Relaxed point defects in Ag3PTe4 (Pmn21)

Each is one defect in a periodic cell, named by the atoms that it adds and removes. Nearby atoms may have rearranged, and its site needn't be the most stable one. Unless it was free, the lattice is the bulk crystal's, which may come from another functional.

One Ag vacancy (Ag17P6Te24, charge -1), relaxed in r2SCAN+rVV10:
47
Lattice="0 7.5831 -7.2428 8.6513 0 -7.2428 -8.6513 -7.5831 -7.2428" pbc="T T T"
P -0.032 -1.331 -18.266
Te 0.294 0.986 -17.57
Te -2.094 -2.541 -17.49
Ag 6.323 5.184 -14.851
Ag 2.304 -2.505 -14.77
Ag 0.133 1.165 -14.764
Ag -2.224 -2.43 -14.741
P -4.276 1.385 -14.693
P 4.328 1.398 -14.723
Ag 0.245 -6.455 -14.407
Te -2.207 -5.072 -13.882
Te -2.195 2.551 -13.949
Te 2.344 2.662 -13.835
Te -4.243 -0.885 -13.713
Te 0.043 -1.367 -13.59
Ag -2.257 2.246 -11.214
Ag 2.027 2.276 -11.153
Ag 6.618 2.397 -11.187
Ag -1.909 -5.194 -11.09
P -0.042 -1.344 -11.084
Ag -4.457 -0.925 -10.862
Ag 4.227 6.487 -10.86
Ag 4.108 -1.279 -10.802
Te 1.853 -2.835 -10.348
Te -6.655 -2.622 -10.261
Te -2.141 -2.477 -10.338
Te -2.084 4.967 -10.335
Te 1.98 4.965 -10.252
Te -0.113 0.929 -10.123
Te -4.284 -6.055 -9.954
Te 4.342 1.388 -9.952
Te -4.627 1.719 -9.956
Ag 2.323 -2.307 -7.712
Ag -2.337 -2.379 -7.581
Ag 2.31 5.327 -7.559
P 4.377 1.355 -7.442
Ag 0.093 1.078 -7.279
Te -2.244 2.556 -6.685
Te 2.342 2.64 -6.676
Te -4.331 -0.859 -6.475
Te 4.332 -0.9 -6.467
Te -6.151 -5.022 -6.337
Te 0.005 -1.524 -6.331
Te -0.042 6.063 -6.287
Ag 2.018 2.284 -3.981
P -0.042 -1.366 -3.827
Te -0.034 0.889 -2.812

One P vacancy (Ag18P5Te24, charge -4, atomic moments summing to 0.6 μB), relaxed in r2SCAN+rVV10:
47
Lattice="0 7.5831 -7.2428 8.6513 0 -7.2428 -8.6513 -7.5831 -7.2428" pbc="T T T"
Ag 2.249 2.259 -18.479
P -0.042 -1.292 -18.438
Te 0.034 0.972 -17.417
Ag -2.027 -1.807 -15.123
Ag 2.1 -2.032 -15.024
Ag 6.244 5.168 -14.755
Ag 0.093 0.091 -14.709
P 4.316 1.394 -14.574
P -4.149 1.513 -14.607
Ag 0.085 -6.211 -14.409
Te -2.093 -4.53 -13.991
Te -4.194 -0.814 -13.756
Te -1.633 2.292 -13.734
Te 1.402 2.331 -13.463
Te -0.049 -2.333 -13.295
Ag -1.859 -4.844 -11.24
Ag 6.428 2.349 -11.171
Ag 4.167 6.824 -11.132
Ag 4.263 -1.213 -10.887
Ag -4.412 -1.064 -10.857
Ag -1.476 2.214 -10.777
Ag 1.409 2.368 -10.664
Te -6.659 -2.618 -10.458
Te 6.489 5.179 -10.507
Te -0.027 -0.191 -10.326
Te -1.974 5.001 -10.281
Te 2.068 5.143 -10.228
Te 2.119 -2.719 -10.093
Te -2.075 -2.263 -9.994
Te 4.055 1.473 -9.977
Te -4.161 -5.852 -9.943
Te -4.095 1.52 -9.87
Ag 0.075 1.385 -8.113
P 4.355 1.351 -7.46
Ag 2.34 5.315 -7.468
Ag 1.797 -2.804 -7.392
Ag -2.123 -2.65 -7.261
Te 2.231 2.568 -6.754
Te -6.239 -4.781 -6.684
Te 4.05 -0.999 -6.672
Te -2.138 2.506 -6.681
Te -4.319 -0.992 -6.516
Te -0.064 6.297 -6.436
Te -0.062 -0.991 -6.285
Ag 2.081 2.17 -4.01
P -0.003 -1.244 -3.816
Te -0.098 1.006 -2.769

One interstitial Ag atom (Ag19P6Te24, charge +1), loosely relaxed in r2SCAN+rVV10:
49
Lattice="0 7.5831 -7.2428 8.6513 0 -7.2428 -8.6513 -7.5831 -7.2428" pbc="T T T"
Ag 2.147 2.366 -18.494
P 0.013 -1.371 -18.274
Te -2.004 -2.568 -17.457
Te 0.047 0.949 -17.473
Ag 6.305 5.265 -14.93
Ag -2.555 -2.372 -14.757
Ag 2.288 -2.052 -14.725
Ag -7.042 0.216 -14.673
Ag 0.206 0.834 -14.657
P 4.397 1.385 -14.714
P -4.109 1.537 -14.7
Te 2.315 2.522 -13.961
Te -1.962 2.562 -14.018
Te -2.353 -5.006 -13.847
Te -4.326 -0.673 -13.565
Te -0.121 -1.645 -13.507
Ag 2.186 1.81 -11.341
Ag -1.949 2.493 -11.281
Ag 6.876 2.391 -11.198
Ag -6.553 -5.187 -11.125
Ag -2.055 -5.167 -11.144
P -0.048 -1.362 -11.017
Ag 4.089 -0.811 -10.847
Ag -4.411 -1.093 -10.689
Ag 4.162 6.244 -10.66
Te 1.907 4.655 -10.411
Te 2.02 -2.573 -10.236
Te -2.084 -2.548 -10.238
Te -6.633 -2.578 -10.135
Te -0.047 0.915 -10.095
Te -4.209 1.56 -9.963
Te -4.265 -6.22 -9.949
Te 4.439 1.751 -9.86
Ag 2.911 5.298 -7.986
Ag 2.369 -2.356 -7.509
Ag -2.18 -2.339 -7.513
Ag 7.456 0.242 -7.453
P 4.224 1.432 -7.353
Ag 0.067 1.309 -7.252
Te -6.148 -4.807 -6.689
Te -2.291 2.679 -6.639
Te 2.272 2.833 -6.583
Te -4.185 -0.838 -6.423
Te 4.379 -0.842 -6.369
Te 0.083 -1.294 -6.34
Te 0.14 5.657 -6.266
P -0.001 -1.397 -3.849
Te -2.167 -2.434 -3.178
Te 0.107 0.818 -2.735

One interstitial Ag atom (Ag19P6Te24, charge -1), relaxed in r2SCAN+rVV10:
49
Lattice="0 7.5831 -7.2428 8.6513 0 -7.2428 -8.6513 -7.5831 -7.2428" pbc="T T T"
Ag -0.114 0.837 -19.837
Ag 1.923 2.248 -18.437
P -0.054 -1.026 -18.118
Te -2.024 -2.408 -17.384
Te -0.032 1.108 -16.741
Ag 6.62 5.363 -15.158
P 4.206 1.316 -14.681
P -4.45 1.363 -14.677
Ag 2.028 -2.539 -14.63
Ag -2.293 -2.382 -14.647
Te -2.008 -5.107 -13.938
Ag -0.193 1.566 -13.896
Te 2.308 2.724 -13.799
Te -4.396 -0.892 -13.657
Te -2.665 2.797 -13.652
Te -0.084 -1.195 -13.463
Ag 6.697 2.635 -11.346
Ag -6.64 -5.117 -11.241
Ag -1.894 -5.136 -11.102
Ag 2.119 2.167 -11.123
Ag -1.836 2.349 -11.059
P -0.021 -1.347 -10.983
Ag 4.146 -0.92 -10.972
Ag 4.339 6.586 -10.887
Ag -4.55 -0.982 -10.814
Te 2.08 4.969 -10.524
Te 2.04 -2.629 -10.287
Te -2.146 -2.458 -10.315
Te -6.741 -2.485 -10.143
Te -4.332 -5.968 -9.938
Te 0.062 0.861 -9.899
Te -4.326 1.632 -9.945
Te 4.511 1.598 -9.901
Ag 2.399 5.399 -7.892
Ag 0.206 7.234 -7.855
Ag -2.239 -2.267 -7.611
Ag 2.546 -2.229 -7.601
P 4.478 1.368 -7.38
Ag 0.058 1.286 -7.043
Te -6.742 -5.303 -6.782
Te -2.347 2.697 -6.814
Te 2.357 2.805 -6.708
Te 0.105 -1.418 -6.487
Te -4.448 -0.99 -6.549
Te 4.691 -0.921 -6.494
Te 0.086 4.951 -6.242
P 0.029 -1.339 -4.016
Te -2.077 -2.484 -3.347
Te -0.047 0.924 -3.021

One interstitial Ag atom (Ag19P6Te24, charge -3), relaxed in r2SCAN+rVV10:
49
Lattice="0 7.5831 -7.2428 8.6513 0 -7.2428 -8.6513 -7.5831 -7.2428" pbc="T T T"
Ag 1.504 2.244 -18.275
P 0.108 -1.037 -18.099
Te -1.94 -2.491 -17.518
Te -0.133 0.863 -16.494
Ag 6.377 5.677 -15.199
Ag -1.912 -2.792 -14.788
P 4.32 1.284 -14.746
P -4.363 1.402 -14.663
Ag 1.897 -2.492 -14.564
Te -1.611 -5.393 -13.868
Te -4.154 -1.017 -13.942
Te 1.424 -5.176 -13.781
Te -2.388 2.71 -13.792
Ag 0.195 1.728 -13.656
Te 2.666 2.774 -13.549
Te -0.172 -1.067 -13.429
Ag -6.827 -0.214 -12.761
Ag 6.647 2.531 -11.494
Ag -6.561 -5.127 -11.271
Ag -1.69 -5.356 -11.1
Ag -4.526 -1.071 -11.141
Ag -2.103 2.247 -11.097
P -0.076 -1.397 -10.976
Ag 4.2 -0.876 -10.985
Ag 1.842 2.141 -10.882
Ag 4.428 6.549 -10.913
Te 2.058 4.986 -10.544
Te -2.157 -2.62 -10.363
Te 2.042 -2.623 -10.323
Te -6.662 -2.573 -10.066
Te -4.236 -5.997 -9.953
Te -4.56 1.536 -10.017
Te 4.423 1.661 -9.918
Te -0.217 0.771 -9.779
Ag 2.151 5.65 -7.893
Ag -2.307 -2.306 -7.666
Ag 2.228 -2.371 -7.631
P 4.531 1.442 -7.366
Te -2.222 2.806 -6.99
Ag 0.206 1.501 -6.832
Te 2.542 2.895 -6.717
Te -4.487 -1.004 -6.564
Te -0.026 -1.244 -6.518
Te 4.322 -0.858 -6.541
Te -0.092 5.058 -6.378
P -0.017 -1.358 -4.04
Te -2.118 -2.512 -3.34
Te -0.023 0.913 -3.077
Ag -0.1 -0.025 -0.465

One interstitial Ag atom (Ag19P6Te24, charge -2, atomic moments summing to 0.7 μB), relaxed in r2SCAN+rVV10:
49
Lattice="0 7.5831 -7.2428 8.6513 0 -7.2428 -8.6513 -7.5831 -7.2428" pbc="T T T"
Ag 1.592 2.271 -18.4
P 0.07 -1.154 -18.132
Te -2.001 -2.506 -17.486
Te -0.113 0.896 -16.714
Ag 6.46 5.586 -15.145
Ag -2.077 -2.764 -14.759
P 4.236 1.329 -14.72
P -4.41 1.469 -14.68
Ag 2.023 -2.454 -14.585
Te -1.712 -5.374 -13.906
Te 1.432 -5.169 -13.894
Ag 0.012 1.489 -13.912
Te -4.137 -0.906 -13.841
Te 4.202 -0.947 -13.752
Te -2.416 2.743 -13.81
Te 2.398 2.722 -13.717
Te -0.16 -1.209 -13.441
Ag -6.795 -0.178 -12.712
Ag 6.674 2.518 -11.415
Ag -1.71 -5.216 -11.164
Ag -2.064 2.259 -11.141
P -0.068 -1.342 -10.96
Ag -4.544 -1.029 -11.002
Ag 1.995 2.179 -11.014
Ag 4.184 -0.974 -10.903
Ag 4.36 6.564 -10.895
Te 2.059 4.992 -10.46
Te 2.008 -2.619 -10.293
Te -2.149 -2.531 -10.312
Te -6.662 -2.62 -10.083
Te -4.205 -5.978 -9.96
Te -4.521 1.598 -9.998
Te -0.108 0.868 -9.863
Te 4.453 1.589 -9.912
Ag 2.248 5.664 -7.82
Ag -2.297 -2.258 -7.597
Ag 2.329 -2.301 -7.602
P 4.494 1.431 -7.381
Ag 0.128 1.455 -6.95
Te -2.328 2.765 -6.887
Te 2.481 2.87 -6.707
Te 0.018 -1.272 -6.472
Te 4.423 -0.874 -6.515
Te -0.031 5.037 -6.324
P 0 -1.35 -3.995
Ag 2.106 2.341 -4.027
Te -2.076 -2.538 -3.296
Te -0.029 0.912 -3.028
Ag -0.043 -0.028 -0.377

One interstitial P atom (Ag18P7Te24, charge +1), loosely relaxed in r2SCAN+rVV10:
49
Lattice="0 7.5831 -7.2428 8.6513 0 -7.2428 -8.6513 -7.5831 -7.2428" pbc="T T T"
P 0.059 -1.352 -18.326
Te -0.025 0.93 -17.408
Ag -2.267 -2.911 -15.01
Ag 6.545 5.51 -14.878
Ag 2.097 -1.938 -14.722
Ag 0.321 0.679 -14.666
P 4.41 1.349 -14.691
P -3.789 1.309 -14.601
Te 1.482 -4.809 -14.202
Te -1.769 2.549 -13.9
Te 2.315 2.417 -13.837
Te -2.303 -5.339 -13.749
Te -3.9 -1.013 -13.688
Te -0.266 -1.681 -13.411
P -5.443 1.474 -13.169
Ag 1.827 -4.944 -11.251
Ag 6.761 2.366 -11.292
Ag -6.696 -5.097 -11.153
Ag 2.121 1.967 -11.151
Ag -2.096 2.371 -11.178
Ag -2.201 -5.216 -11.03
P -0.038 -1.334 -10.902
Ag 4.284 -0.862 -10.874
Ag -4.265 -1.056 -10.809
Ag 4.154 6.46 -10.779
Te 1.947 4.805 -10.361
Te 6.607 5.041 -10.427
Te -6.567 -2.488 -10.178
Te 2.084 -2.462 -10.18
Te -2.048 -2.596 -10.147
Te -0.097 0.923 -9.958
Te -4.44 1.582 -9.947
Te -4.423 -6.102 -9.759
Te 4.449 1.68 -9.821
Ag 2.697 5.427 -7.828
Ag 2.21 -2.546 -7.426
Ag -2.184 -2.395 -7.424
Ag 8.242 0.476 -7.437
P 4.24 1.271 -7.34
Ag 0.071 1.445 -7.1
Te -2.331 2.751 -6.695
Te 2.406 2.79 -6.581
Te 4.303 -1.013 -6.429
Te -4.251 -0.919 -6.438
Te 0.045 -1.235 -6.333
Te 0.294 5.715 -6.294
P -0.014 -1.373 -3.859
Te -2.103 -2.499 -3.098
Te 0.021 0.877 -2.859

One interstitial P atom (Ag18P7Te24, charge +3), loosely relaxed in r2SCAN+rVV10:
49
Lattice="0 7.5831 -7.2428 8.6513 0 -7.2428 -8.6513 -7.5831 -7.2428" pbc="T T T"
Ag 2.217 1.581 -18.442
P -0.13 -1.504 -18.236
Te -0.171 0.826 -17.412
Ag 2.424 -2.324 -14.904
Ag 6.344 5.337 -14.917
Ag -2.174 -2.783 -14.754
P -4.116 1.377 -14.773
Ag 0.165 -7.062 -14.657
Ag 0.08 1.094 -14.693
P 4.279 1.335 -14.61
Te -2.152 -5.43 -13.975
Te -2.121 2.615 -13.963
Te -4.025 -0.868 -13.782
Te 6.165 2.729 -13.792
Te 2.2 2.475 -13.734
Te 0.018 -1.553 -13.556
Te 4.326 -0.925 -13.589
P 0.453 -3.748 -12.33
Ag -1.783 -4.684 -11.271
Ag -1.719 2.358 -11.28
Ag 6.635 2.398 -11.104
Ag 4.213 6.736 -11.082
Ag -4.729 -0.804 -10.955
Ag 2.133 2.435 -10.995
P -0.086 -1.056 -10.881
Ag 4.132 -1.379 -10.804
Te 1.835 -2.839 -10.311
Te -6.67 -2.687 -10.281
Te -2.227 -2.153 -10.263
Te -2.001 5 -10.339
Te 2.063 5.117 -10.302
Te 6.402 5.05 -10.258
Te -4.061 -5.902 -10.058
Te 4.368 1.251 -9.986
Te -4.151 1.725 -9.868
Te 0.081 1.054 -9.725
Ag 2.359 5.72 -7.661
Ag -2.326 -2.355 -7.551
P 4.258 1.314 -7.488
Ag 2.03 -2.545 -7.426
Ag 0.033 1.569 -6.751
Te 2.44 2.905 -6.746
Te -6.54 -5.098 -6.568
Te 4.172 -0.998 -6.609
Te -0.111 -1.191 -6.385
Te 0 5.631 -6.232
Ag 2.198 2.234 -4.108
P -0.01 -1.312 -3.889
Te 0.088 0.951 -2.907

One interstitial P atom (Ag18P7Te24, charge -1), loosely relaxed in r2SCAN+rVV10:
49
Lattice="0 7.5831 -7.2428 8.6513 0 -7.2428 -8.6513 -7.5831 -7.2428" pbc="T T T"
Ag 2.518 2.037 -18.941
P 0.095 -1.271 -18.344
Te 0.205 1.088 -17.599
Te -1.833 -2.481 -17.319
P 4.324 2.963 -17.311
Ag 5.861 5.228 -15.313
P -4.277 1.497 -15.024
Ag 2.345 -1.935 -14.845
Ag 0.223 -6.723 -14.678
Ag 0.412 0.922 -14.738
Ag -2.313 -2.328 -14.583
Te -2.126 2.457 -14.258
Te -2.185 -5.041 -14.061
P 4.384 1.258 -14.056
Te -4.402 -0.755 -13.924
Te 0.023 -1.497 -13.405
Te 2.319 2.507 -13.378
Ag -3.023 1.816 -11.804
Ag -6.65 -5.084 -11.279
Ag -1.965 -5.097 -11.328
Ag -4.08 -1.057 -11.212
Ag 6.344 2.493 -11.083
P 0.073 -1.194 -10.868
Ag 4.56 6.378 -10.902
Ag 1.596 2.437 -10.64
Ag 4.547 -1.263 -10.477
Te -1.697 4.8 -10.494
Te -4.301 -6.08 -10.254
Te -1.955 -2.53 -10.252
Te -6.445 -2.448 -10.334
Te -0.729 1.109 -10.276
Te 2.137 5.186 -10.312
Te 2.287 -2.969 -10.127
Te 4.093 1.434 -9.907
Te -4.905 0.753 -9.182
Ag -0.01 1.361 -7.555
Ag 1.972 5.624 -7.631
Ag -2.127 -2.342 -7.481
Ag 2.399 -2.588 -7.416
P 4.285 1.471 -7.417
Te -6.347 -4.832 -7.044
Te 2.26 2.862 -6.74
Te -2.301 2.743 -6.573
Te 0.174 -1.223 -6.448
Te 4.357 -0.803 -6.448
Te -0.362 5.977 -6.32
Te -4.144 -1.077 -6.057
P 0.112 -1.189 -3.942
Te -0.082 1.074 -2.982

One interstitial P atom (Ag18P7Te24, charge -3), loosely relaxed in r2SCAN+rVV10:
49
Lattice="0 7.5831 -7.2428 8.6513 0 -7.2428 -8.6513 -7.5831 -7.2428" pbc="T T T"
P 1 0.132 -18.912
P 0.278 -1.909 -18.399
Te -1.901 -2.579 -17.335
Te -0.44 1.326 -17.31
Ag 6.345 5.256 -14.997
Ag 2.026 -2.271 -14.703
P 4.293 1.305 -14.674
P -4.399 1.497 -14.734
Ag 0.15 1.467 -14.648
Ag -2.255 -2.591 -14.521
Ag -8.245 0.004 -14.252
Te -1.57 -5.22 -14.055
Te 1.405 -4.894 -14
Te -2.282 2.683 -14.002
Te -4.283 -0.829 -13.783
Te 2.405 2.687 -13.783
Te -0.145 -1.033 -13.547
Ag -2.124 -4.441 -11.489
Ag 1.75 -4.868 -11.272
Ag -2.131 2.384 -11.293
Ag -5.204 -0.615 -11.086
Ag 2.221 2.001 -11.146
Ag 6.954 2.377 -11.146
P -0.144 -1.253 -11.049
Ag 4.297 -0.844 -10.935
Ag 4.321 6.318 -10.793
Te -2.58 -1.955 -10.464
Te 2.071 4.779 -10.373
Te 2.118 -2.374 -10.234
Te -6.335 -2.946 -10.136
Te -0.078 1.037 -10.097
Te -4.028 -6.226 -9.989
Te -4.483 1.817 -9.951
Te 4.552 1.649 -9.826
Ag -2.372 -2.315 -7.774
Ag 2.346 5.428 -7.741
Ag 2.407 -2.257 -7.527
Ag 0.074 1.058 -7.283
P 4.538 1.403 -7.299
Te 2.382 2.551 -6.663
Te -2.285 2.518 -6.642
Te -4.406 -0.995 -6.504
Te -0.008 -1.552 -6.387
Te 4.51 -0.903 -6.411
Te 0.01 4.862 -6.283
Ag 2.223 1.937 -3.987
P 0.06 -1.437 -3.887
Te -2.089 -2.512 -3.189
Te 0.131 0.718 -2.692

One interstitial P atom (Ag18P7Te24, charge +2, atomic moments summing to 0.7 μB), loosely relaxed in r2SCAN+rVV10:
49
Lattice="0 7.5831 -7.2428 8.6513 0 -7.2428 -8.6513 -7.5831 -7.2428" pbc="T T T"
Ag 2.168 1.572 -18.425
P -0.12 -1.518 -18.235
Te -0.257 0.824 -17.484
Ag 6.315 5.33 -14.959
Ag 2.507 -2.293 -14.934
Ag 0.088 1.124 -14.803
P -4.14 1.352 -14.775
Ag -2.111 -2.718 -14.703
P 4.309 1.338 -14.592
Te -2.094 -5.414 -14.043
Te -2.126 2.553 -13.939
Te -4.073 -0.919 -13.801
Te 2.207 2.461 -13.753
Te 6.213 2.724 -13.803
Te 0.08 -1.509 -13.543
Te 4.354 -0.904 -13.532
P 0.425 -3.716 -12.35
Ag -1.829 -4.62 -11.363
Ag -1.794 2.296 -11.257
Ag 6.583 2.388 -11.093
Ag -4.723 -0.821 -11.006
Ag 2.126 2.422 -11.012
Ag 4.247 6.731 -11.045
P -0.133 -1.06 -10.843
Ag 4.094 -1.433 -10.742
Te -2.008 4.974 -10.374
Te 1.781 -2.847 -10.272
Te -6.655 -2.72 -10.288
Te 2.06 5.115 -10.325
Te -2.28 -2.145 -10.209
Te 6.422 5.031 -10.226
Te -4.049 -5.877 -10.057
Te 4.346 1.223 -9.975
Te -4.194 1.709 -9.855
Te 0.072 1.065 -9.719
Ag 2.267 5.783 -7.694
Ag -2.327 -2.405 -7.479
P 4.293 1.333 -7.48
Ag -8.372 -7.042 -7.412
Ag 2.075 -2.538 -7.391
Ag 0.112 1.579 -6.738
Te 2.482 2.942 -6.743
Te 4.2 -0.97 -6.586
Te -6.502 -5.054 -6.534
Te -0.094 -1.181 -6.394
Te -0.037 5.63 -6.238
Ag 2.195 2.2 -4.114
P -0.018 -1.32 -3.905
Te 0.071 0.938 -2.917

One interstitial P atom (Ag18P7Te24, charge -2, atomic moments summing to 0.6 μB), loosely relaxed in r2SCAN+rVV10:
49
Lattice="0 7.5831 -7.2428 8.6513 0 -7.2428 -8.6513 -7.5831 -7.2428" pbc="T T T"
P 1.023 0.119 -18.865
P 0.282 -1.916 -18.395
Te -1.895 -2.564 -17.335
Te -0.431 1.316 -17.308
Ag 6.388 5.286 -15.002
Ag 2.043 -2.313 -14.735
P 4.263 1.347 -14.697
P -4.434 1.461 -14.729
Ag 0.057 1.405 -14.587
Ag -2.269 -2.653 -14.523
Ag -8.205 0.007 -14.192
Te -1.656 -5.287 -14.06
Te 1.368 -4.916 -13.961
Te -2.334 2.671 -13.979
Te -4.259 -0.858 -13.778
Te 2.325 2.685 -13.84
Te -0.138 -1.121 -13.536
Ag -2.116 -4.474 -11.495
Ag -2.102 2.402 -11.276
Ag 1.762 -4.852 -11.236
Ag 2.224 2.053 -11.189
Ag 6.942 2.4 -11.172
Ag -5.139 -0.664 -11.09
P -0.095 -1.177 -11.04
Ag 4.262 -0.855 -10.991
Ag 4.315 6.337 -10.822
Te -2.395 -1.998 -10.414
Te 2.054 4.806 -10.38
Te -6.339 -2.988 -10.158
Te 2.049 -2.347 -10.219
Te -0.05 1.089 -10.07
Te -4.014 -6.219 -9.978
Te -4.467 1.78 -9.963
Te 4.545 1.632 -9.873
Ag 2.365 5.437 -7.757
Ag -2.341 -2.319 -7.712
Ag 2.364 -2.238 -7.501
P 4.523 1.374 -7.351
Ag 0.087 1.128 -7.242
Te -2.32 2.552 -6.659
Te 2.421 2.58 -6.668
Te -4.423 -0.962 -6.556
Te -0.025 -1.483 -6.37
Te 4.504 -0.92 -6.436
Te 0.039 4.871 -6.295
Ag 2.236 1.901 -4.005
P 0.049 -1.403 -3.874
Te -2.084 -2.493 -3.192
Te 0.122 0.751 -2.695

One interstitial Te atom (Ag18P6Te25, charge +2), relaxed in r2SCAN+rVV10:
49
Lattice="0 7.5831 -7.2428 8.6513 0 -7.2428 -8.6513 -7.5831 -7.2428" pbc="T T T"
Ag 2.133 2.31 -18.432
P 0.017 -1.54 -18.179
Te -2.063 -2.587 -17.297
Te 0.063 0.817 -17.316
Ag 6.481 5.5 -15.172
Ag -2.697 -2.074 -14.697
Ag 2.145 -1.623 -14.746
P -4.181 1.44 -14.706
P 4.367 1.387 -14.694
Ag 0.234 0.766 -14.418
Te -1.999 2.419 -14.03
Te 2.252 2.533 -13.972
Te 6.202 2.865 -13.867
Te -2.728 -4.785 -13.812
Te -4.665 -0.658 -13.521
Te -0.203 -1.716 -13.431
Te 0.079 -5.479 -13.203
Ag 1.936 2.097 -11.291
Ag -1.853 2.298 -11.316
Ag -1.983 -5.27 -11.161
Ag 6.68 2.411 -11.197
P -0.033 -1.376 -10.934
Ag 4.185 -0.996 -10.869
Ag 4.284 6.38 -10.862
Ag -4.414 -1.128 -10.657
Te 2.008 4.846 -10.441
Te -2.076 -2.595 -10.221
Te 2.026 -2.609 -10.189
Te -4.306 -6.148 -9.96
Te -6.613 -2.668 -10.025
Te -4.188 1.538 -9.958
Te -0.047 0.859 -9.906
Te 4.303 1.611 -9.939
Ag 2.305 5.463 -7.842
Ag -2.145 -2.469 -7.493
Ag 2.398 -2.325 -7.468
P 4.109 1.319 -7.465
Ag 0.067 7.445 -7.542
Ag -0.126 1.411 -7.021
Te -5.845 -4.491 -6.586
Te 2.225 2.795 -6.573
Te 4.542 -0.889 -6.474
Te 0.077 -1.271 -6.412
Te -4.144 -0.841 -6.449
Te -0.016 5.177 -6.096
P 0.009 -1.407 -3.945
Ag 1.985 2.278 -3.878
Te -2.081 -2.586 -3.305
Te -0.067 0.813 -2.836

One interstitial Te atom (Ag18P6Te25, charge +4), loosely relaxed in r2SCAN+rVV10:
49
Lattice="0 7.5831 -7.2428 8.6513 0 -7.2428 -8.6513 -7.5831 -7.2428" pbc="T T T"
Ag 1.94 1.944 -18.655
P -0.239 -1.443 -18.326
Te -0.238 0.86 -17.44
Ag 5.807 5.42 -15.369
P 4.551 1.507 -14.87
P -4.17 1.357 -14.751
Ag -2.125 -2.4 -14.744
Ag -0.067 0.588 -14.68
Ag 0.421 -6.725 -14.457
Te 2.371 2.638 -14.178
Te -2.038 2.46 -14.058
Te -1.986 -5.067 -13.929
Te -4.123 -0.838 -13.639
Te 0.295 -1.836 -13.419
Te 2.351 0.25 -11.936
Ag 6.768 2.457 -11.515
Ag 3.075 3.029 -11.477
Ag -1.903 2.161 -11.324
Ag -2.359 -5.26 -11.215
P -0.33 -1.634 -10.926
Ag -4.939 -1.025 -10.846
Te -2.53 -2.569 -10.386
Ag 3.785 6.067 -10.399
Te 6.367 4.951 -10.253
Te -6.948 -2.72 -10.083
Ag 3.793 -1.376 -10.065
Te 0.038 0.697 -10.098
Te -4.298 1.569 -10.112
Te -4.57 -6.307 -9.991
Te 1.437 4.681 -10.006
Te 1.618 -3.049 -9.885
Te 4.59 1.33 -9.823
Ag -2.123 -2.491 -7.663
Ag -5.713 -2.137 -7.658
Ag 2.287 5.902 -7.636
Ag 2.649 -2.05 -7.505
P 4.458 1.516 -7.23
Te -2.119 2.886 -6.994
Ag 0.315 1.475 -6.774
Te -6.143 -4.891 -6.709
Te 2.542 3.067 -6.628
Te 0.11 -1.281 -6.461
Te -3.846 -0.63 -6.332
Te -0.145 5.842 -6.34
Te 4.59 -0.714 -6.151
Ag 1.722 2.312 -4.102
P -0.215 -1.396 -3.995
Te -2.36 -2.638 -3.545
Te -0.193 0.81 -2.859

One interstitial Te atom (Ag18P6Te25, charge -2), relaxed in r2SCAN+rVV10:
49
Lattice="0 7.5831 -7.2428 8.6513 0 -7.2428 -8.6513 -7.5831 -7.2428" pbc="T T T"
P -0.341 -1.1 -18.216
Ag 1.206 2.179 -17.682
Te -0.684 0.693 -16.474
Ag 6.752 5.613 -15.183
Ag 2.171 -2.19 -14.839
P 4.471 1.409 -14.699
P -3.968 1.491 -14.74
Ag -2.515 -2.557 -14.649
Te -2.146 -5.23 -14.001
Te -1.888 2.668 -13.908
Ag 0.544 1.229 -13.803
Te -4.28 -0.709 -13.588
Te 2.691 2.794 -13.616
Te -0.106 -1.431 -13.5
Te 0.877 -5.662 -13.242
Ag 6.485 2.484 -11.428
Ag -2.04 -5.428 -11.215
Ag -2.336 2.263 -11.207
P -0.18 -1.451 -11.018
Ag 1.827 2.124 -11.014
Ag 4.1 -1.066 -10.924
Ag 4.277 6.57 -10.829
Ag -4.62 -1.109 -10.721
Te 1.969 4.945 -10.501
Te -2.268 -2.655 -10.363
Te 1.896 -2.682 -10.231
Te -6.952 -2.494 -10.218
Te 6.454 4.97 -10.183
Te -0.327 0.808 -10.038
Te -4.588 -5.949 -9.929
Te 4.292 1.491 -9.906
Te -4.674 1.602 -9.925
Ag 2.643 5.473 -7.91
Ag 0.431 7.38 -7.745
Ag -2.245 -2.295 -7.648
Ag 2.547 -2.204 -7.624
P 4.317 1.301 -7.38
Ag 0.099 1.185 -7.243
Te -2.137 2.795 -6.909
Te 2.27 2.839 -6.75
Te 0.117 -1.442 -6.484
Te 4.679 -0.961 -6.465
Te -4.289 -0.848 -6.514
Te 0.195 5.038 -6.294
Te -5.314 -4.417 -6.203
Ag 1.709 2.477 -4.075
P -0.09 -1.39 -4.012
Te -2.183 -2.573 -3.308
Te -0.21 0.85 -2.964

One interstitial Te atom (Ag18P6Te25, charge +1, atomic moments summing to 0.7 μB), relaxed in r2SCAN+rVV10:
49
Lattice="0 7.5831 -7.2428 8.6513 0 -7.2428 -8.6513 -7.5831 -7.2428" pbc="T T T"
Ag 2.054 2.339 -18.48
P -0.005 -1.535 -18.134
Te 0.041 0.812 -17.355
Te -2.091 -2.544 -17.213
Ag 6.52 5.589 -15.091
Ag 2.044 -1.542 -14.769
P -4.121 1.431 -14.69
P 4.377 1.411 -14.652
Ag -2.866 -2.187 -14.551
Ag 0.22 0.79 -14.557
Te -2.592 -4.918 -13.996
Te -1.962 2.418 -13.956
Te 2.24 2.521 -13.942
Te 6.224 2.872 -13.839
Te 0.42 -5.309 -13.64
Te -0.295 -1.622 -13.417
Te -4.74 -0.606 -13.435
Ag -1.847 -5.274 -11.396
Ag 1.944 2.17 -11.245
Ag -1.994 2.304 -11.233
Ag 6.598 2.481 -11.123
P -0.066 -1.334 -10.939
Ag 4.183 -1.071 -10.896
Ag 4.284 6.474 -10.829
Ag -4.421 -1.231 -10.563
Te 2.008 4.902 -10.419
Te -2.055 -2.657 -10.252
Te 1.985 -2.602 -10.208
Te -4.183 -6.05 -9.955
Te -6.66 -2.743 -9.989
Te -0.073 0.901 -9.918
Te -4.301 1.474 -9.921
Te 4.259 1.508 -9.928
Ag 2.415 5.358 -7.782
Ag 0.268 7.409 -7.611
Ag -2.212 -2.512 -7.514
Ag 2.36 -2.377 -7.484
P 4.083 1.314 -7.437
Ag -0.177 1.331 -7.073
Te 2.163 2.715 -6.576
Te -5.542 -4.322 -6.476
Te -4.191 -0.851 -6.47
Te 4.455 -0.914 -6.458
Te 0.028 -1.344 -6.419
Te -0.011 5.235 -6.055
P -0.023 -1.4 -3.95
Ag 2.069 2.191 -3.866
Te -2.086 -2.589 -3.223
Te -0.088 0.827 -2.879
